Relaxed structures from a DFT study of anatase TiO2 with 1 Y for Ti and 1 interstitial H in 16 formula units; lowest arrangement found, stress-free

They can include metastable forms, forms that only their symmetry keeps from distorting, and reference structures, such as a clean host or a free molecule. Many lattices were held, and may come from another functional. Learned potentials proposed many of the starting structures, and made any amorphous part.

A crystal, started in the anatase structure (Ti15YHO32), loosely relaxed in PBEsol with the lattice free:
{"group": "Pm", "cell": {"a": 7.585, "b": 7.633, "c": 9.681, "beta": 90.19}, "sites": [["H", "1b", 0.0843, 0.5, 0.7523], ["O", "1a", 0.0025, 0, 0.0407], ["O", "1a", 0.0068, 0, 0.4535], ["O", "1a", 0.253, 0, 0.7382], ["O", "1a", 0.2573, 0, 0.2945], ["O", "1a", 0.5063, 0, 0.04], ["O", "1a", 0.5099, 0, 0.4515], ["O", "1a", 0.7467, 0, 0.7043], ["O", "1a", 0.7577, 0, 0.2906], ["O", "1b", 0.0014, 0.5, 0.0321], ["O", "1b", 0.2122, 0.5, 0.733], ["O", "1b", 0.2583, 0.5, 0.2674], ["O", "1b", 0.5112, 0.5, 0.0354], ["O", "1b", 0.5291, 0.5, 0.4388], ["O", "1b", 0.7603, 0.5, 0.2704], ["O", "1b", 0.766, 0.5, 0.7011], ["O", "1b", 0.9931, 0.5, 0.4362], ["O", "2c", 0.0011, 0.2474, 0.794], ["O", "2c", 0.0063, 0.2472, 0.2013], ["O", "2c", 0.2551, 0.2462, 0.9632], ["O", "2c", 0.2638, 0.2288, 0.5616], ["O", "2c", 0.5041, 0.265, 0.7918], ["O", "2c", 0.509, 0.2475, 0.2021], ["O", "2c", 0.753, 0.2444, 0.9539], ["O", "2c", 0.7593, 0.2489, 0.5424], ["Ti", "1a", 0.0056, 0, 0.2462], ["Ti", "1a", 0.2577, 0, 0.4948], ["Ti", "1a", 0.5102, 0, 0.2458], ["Ti", "1a", 0.757, 0, 0.4984], ["Ti", "1b", 0.0187, 0.5, 0.236], ["Ti", "1b", 0.5238, 0.5, 0.2387], ["Ti", "1b", 0.762, 0.5, 0.4935], ["Ti", "2c", 0.2598, 0.234, 0.7628], ["Ti", "2c", 0.5057, 0.2501, 0.0015], ["Ti", "2c", 0.756, 0.25, 0.7463], ["Ti", "2c", 0.9991, 0.2477, 0.9998], ["Y", "1b", 0.2615, 0.5, 0.4969]]}

A crystal, started in the anatase structure (Ti15YHO32), relaxed in PBEsol with the lattice free:
{"group": "Pm", "cell": {"a": 7.59, "b": 7.581, "c": 9.735, "beta": 90.42}, "sites": [["H", "1b", 0.3113, 0.5, 0.24], ["O", "1a", 0.0006, 0, 0.7702], ["O", "1a", 0.2339, 0, 0.9375], ["O", "1a", 0.2462, 0, 0.5346], ["O", "1a", 0.5016, 0, 0.7663], ["O", "1a", 0.5058, 0, 0.2283], ["O", "1a", 0.7553, 0, 0.5313], ["O", "1a", 0.769, 0, 0.9325], ["O", "1a", 0.986, 0, 0.199], ["O", "1b", 0.0042, 0.5, 0.7891], ["O", "1b", 0.021, 0.5, 0.202], ["O", "1b", 0.2503, 0.5, 0.537], ["O", "1b", 0.2537, 0.5, 0.9499], ["O", "1b", 0.441, 0.5, 0.2354], ["O", "1b", 0.5029, 0.5, 0.7924], ["O", "1b", 0.7552, 0.5, 0.5403], ["O", "1b", 0.7575, 0.5, 0.9491], ["O", "2c", 0.0012, 0.2519, 0.4518], ["O", "2c", 0.0028, 0.2509, 0.0412], ["O", "2c", 0.2471, 0.2354, 0.2926], ["O", "2c", 0.2507, 0.2528, 0.6991], ["O", "2c", 0.5023, 0.2509, 0.4599], ["O", "2c", 0.5184, 0.2743, 0.0629], ["O", "2c", 0.7512, 0.2686, 0.2919], ["O", "2c", 0.7532, 0.253, 0.6991], ["Ti", "1a", 0.0001, 0, 0.9906], ["Ti", "1a", 0.2367, 0, 0.738], ["Ti", "1a", 0.7405, 0, 0.7351], ["Ti", "1b", 0.0034, 0.5, 0.9953], ["Ti", "1b", 0.2507, 0.5, 0.7429], ["Ti", "1b", 0.5022, 0.5, 0.9906], ["Ti", "1b", 0.7559, 0.5, 0.7456], ["Ti", "2c", 0.0041, 0.2481, 0.2455], ["Ti", "2c", 0.2496, 0.2491, 0.4974], ["Ti", "2c", 0.5076, 0.2418, 0.2615], ["Ti", "2c", 0.7565, 0.2524, 0.4986], ["Y", "1a", 0.503, 0, 0.9962]]}

A crystal, started in the anatase structure (Ti15YHO32), relaxed in r2SCAN+rVV10 with the lattice free:
{"group": "Pm", "cell": {"a": 7.599, "b": 7.591, "c": 9.721, "beta": 90.38}, "sites": [["H", "1b", 0.3158, 0.5, 0.2428], ["O", "1a", 0.0002, 0, 0.7698], ["O", "1a", 0.2329, 0, 0.9378], ["O", "1a", 0.2449, 0, 0.5343], ["O", "1a", 0.5012, 0, 0.7651], ["O", "1a", 0.5094, 0, 0.229], ["O", "1a", 0.7563, 0, 0.5308], ["O", "1a", 0.7684, 0, 0.9328], ["O", "1a", 0.9843, 0, 0.1995], ["O", "1b", 0.004, 0.5, 0.7883], ["O", "1b", 0.0214, 0.5, 0.2021], ["O", "1b", 0.251, 0.5, 0.5361], ["O", "1b", 0.2532, 0.5, 0.9496], ["O", "1b", 0.4437, 0.5, 0.2401], ["O", "1b", 0.5029, 0.5, 0.7913], ["O", "1b", 0.7544, 0.5, 0.5399], ["O", "1b", 0.7573, 0.5, 0.9493], ["O", "2c", 0.0013, 0.2526, 0.4519], ["O", "2c", 0.0024, 0.2509, 0.0408], ["O", "2c", 0.2473, 0.2341, 0.292], ["O", "2c", 0.2502, 0.2528, 0.6992], ["O", "2c", 0.5024, 0.249, 0.4605], ["O", "2c", 0.5156, 0.2753, 0.0627], ["O", "2c", 0.7513, 0.2702, 0.2916], ["O", "2c", 0.7535, 0.2529, 0.6993], ["Ti", "1a", 0.2366, 0, 0.7379], ["Ti", "1a", 0.7407, 0, 0.7349], ["Ti", "1a", 0.9992, 0, 0.9903], ["Ti", "1b", 0.004, 0.5, 0.9954], ["Ti", "1b", 0.2501, 0.5, 0.7425], ["Ti", "1b", 0.5026, 0.5, 0.9894], ["Ti", "1b", 0.7559, 0.5, 0.7453], ["Ti", "2c", 0.0041, 0.248, 0.2453], ["Ti", "2c", 0.2498, 0.2489, 0.4972], ["Ti", "2c", 0.508, 0.2417, 0.2619], ["Ti", "2c", 0.757, 0.2525, 0.4986], ["Y", "1a", 0.502, 0, 0.9962]]}

A crystal, started in the anatase structure (Ti15YHO32), relaxed in LDA with the lattice free:
{"group": "Pm", "cell": {"a": 7.523, "b": 7.518, "c": 9.651, "beta": 90.4}, "sites": [["H", "1b", 0.3016, 0.5, 0.2331], ["O", "1a", 0.001, 0, 0.7711], ["O", "1a", 0.2345, 0, 0.938], ["O", "1a", 0.2474, 0, 0.5346], ["O", "1a", 0.5012, 0, 0.7663], ["O", "1a", 0.5067, 0, 0.2296], ["O", "1a", 0.7543, 0, 0.5305], ["O", "1a", 0.7688, 0, 0.9327], ["O", "1a", 0.9841, 0, 0.1997], ["O", "1b", 0.0047, 0.5, 0.7897], ["O", "1b", 0.027, 0.5, 0.2027], ["O", "1b", 0.249, 0.5, 0.5369], ["O", "1b", 0.2545, 0.5, 0.9506], ["O", "1b", 0.4334, 0.5, 0.2295], ["O", "1b", 0.5034, 0.5, 0.7926], ["O", "1b", 0.7563, 0.5, 0.5407], ["O", "1b", 0.7576, 0.5, 0.9501], ["O", "2c", 0.0012, 0.2513, 0.4521], ["O", "2c", 0.0023, 0.2509, 0.0413], ["O", "2c", 0.2474, 0.2329, 0.2926], ["O", "2c", 0.2513, 0.2528, 0.6996], ["O", "2c", 0.5021, 0.2537, 0.4602], ["O", "2c", 0.5224, 0.2734, 0.0632], ["O", "2c", 0.7512, 0.2719, 0.2919], ["O", "2c", 0.7536, 0.2528, 0.6996], ["Ti", "1a", 0.0002, 0, 0.9903], ["Ti", "1a", 0.2412, 0, 0.7382], ["Ti", "1a", 0.7442, 0, 0.7352], ["Ti", "1b", 0.004, 0.5, 0.9952], ["Ti", "1b", 0.2518, 0.5, 0.7433], ["Ti", "1b", 0.5029, 0.5, 0.9923], ["Ti", "1b", 0.7557, 0.5, 0.746], ["Ti", "2c", 0.0024, 0.2479, 0.2457], ["Ti", "2c", 0.2493, 0.2492, 0.4975], ["Ti", "2c", 0.5052, 0.2428, 0.2612], ["Ti", "2c", 0.7559, 0.2526, 0.4984], ["Y", "1a", 0.5035, 0, 0.9967]]}
